Relaxed surfaces of NF3 (P-3)

Miller indices refer to the conventional cell with roughly a = 4.7 Å, c = 5.4 Å. A slab's termination, or an adsorbate's site, needn't be the most stable one. Unless it was free, the lattice is the bulk crystal's, which may come from another functional.

A (0001) slab (18 F and 6 N atoms), relaxed in r2SCAN+rVV10:
24
Lattice="4.6199 0 0 -2.3099 4.0009 0 0 0 27.7283" pbc="T T F"
F -0.577 1.574 6.423
F 1.236 2.714 6.423
F -0.658 3.714 6.423
N 0 2.667 7.037
N 2.31 1.334 9.054
F 2.994 0.303 9.668
F 1.076 1.256 9.668
F 2.86 2.441 9.668
F -0.55 1.559 12.258
F 1.234 2.745 12.258
F -0.685 3.697 12.258
N 0 2.667 12.872
N 2.31 1.334 14.856
F 2.995 0.304 15.47
F 1.076 1.256 15.47
F 2.86 2.442 15.47
F -0.55 1.56 18.06
F 1.234 2.745 18.06
F -0.684 3.698 18.06
N 0 2.667 18.674
N 2.31 1.334 20.691
F 2.968 0.287 21.305
F 1.074 1.287 21.305
F 2.887 2.427 21.305

A (0001) slab (18 F and 6 N atoms), relaxed in r2SCAN+rVV10:
24
Lattice="4.6199 0 0 -2.3099 4.0009 0 0 0 28.3351" pbc="T T F"
N 2.31 1.334 6.429
F 2.956 0.279 7.044
F 1.074 1.302 7.044
F 2.9 2.42 7.044
F -0.548 1.559 9.652
F 1.234 2.747 9.652
F -0.686 3.696 9.652
N 0 2.667 10.266
N 2.31 1.334 12.258
F 2.996 0.305 12.872
F 1.076 1.254 12.872
F 2.858 2.442 12.872
F -0.548 1.559 15.463
F 1.234 2.747 15.463
F -0.686 3.696 15.463
N 0 2.667 16.078
N 2.31 1.334 18.069
F 2.996 0.304 18.683
F 1.076 1.254 18.683
F 2.858 2.442 18.683
F -0.59 1.581 21.291
F 1.236 2.699 21.291
F -0.646 3.722 21.291
N 0 2.667 21.906

A (10-12) slab (30 F and 10 N atoms), relaxed in r2SCAN+rVV10:
40
Lattice="4.6199 0 0 0 9.8822 0 0 0 24.5531" pbc="T T F"
F 1.366 0.45 6.926
F 1.768 8.231 6.905
F 3.358 9.621 7.252
N 2.246 3.353 7.477
N 2.055 9.364 7.633
F 2.761 4.595 7.785
F 0.964 3.454 7.985
F 2.861 2.555 8.424
F 4.085 6.965 8.497
F 1.277 6.868 9.638
F 0.552 1.265 9.735
N 4.52 6.902 9.806
N 0.032 0.013 9.985
F 4.248 5.593 10.131
F 3.393 0.326 10.466
F 1.824 3.86 10.833
F 0.695 9.54 11.141
F 3.637 3.311 11.836
N 2.297 3.559 12.092
F 1.809 2.282 12.278
F 2.811 7.926 12.275
N 2.323 6.65 12.461
F 0.983 6.898 12.717
F 3.925 0.669 13.412
F 2.796 6.349 13.72
F 1.227 0 14.087
F 0.372 4.616 14.422
N 4.588 0.313 14.568
N 0.099 3.306 14.747
F 4.068 8.944 14.818
F 3.343 3.34 14.915
F 0.535 3.243 16.056
F 1.759 7.653 16.129
F 3.656 6.755 16.568
F 1.859 5.613 16.769
N 2.565 0.845 16.92
N 2.374 6.855 17.076
F 1.262 0.587 17.301
F 2.852 1.978 17.649
F 3.254 9.759 17.627

A (01-12) slab (30 F and 10 N atoms), relaxed in r2SCAN+rVV10 with the first 16 atoms held:
40
Lattice="4.6199 0 0 0 9.8822 0 0 0 24.0495" pbc="T T F"
F 3.386 1.465 9.989
F 4.072 5.977 10.062
N 0 1.04 10.44
F 0.686 2.234 10.546
F 1.624 7.485 11.156
N 2.31 8.679 11.262
F 2.858 3.742 11.64
F 3.544 8.254 11.713
F 1.076 4.705 12.337
F 1.762 9.216 12.41
N 2.31 4.279 12.788
F 2.996 5.473 12.894
F 3.934 0.843 13.503
N 0 2.037 13.61
F 0.548 6.982 13.987
F 1.234 1.612 14.06
F 1.742 1.692 5.815
N 2.571 2.486 6.584
F 3.486 1.565 7.049
F 1.595 8.835 7.13
F 2.408 6.861 7.284
F 1.79 2.696 7.705
N 2.043 7.936 8.073
F 3.277 8.469 8.402
F 4.017 4.303 8.726
N 0.066 5.498 8.92
F 0.549 0.503 9.29
F 1.277 5.062 9.417
F 3.343 7.897 14.633
F 4.071 2.573 14.76
N 4.554 7.461 15.129
F 0.603 8.656 15.324
F 1.343 4.49 15.648
N 2.577 5.023 15.977
F 2.83 0.38 16.345
F 2.212 6.098 16.765
F 3.025 4.124 16.92
F 1.134 1.512 17
N 2.049 0.59 17.466
F 2.878 1.385 18.235
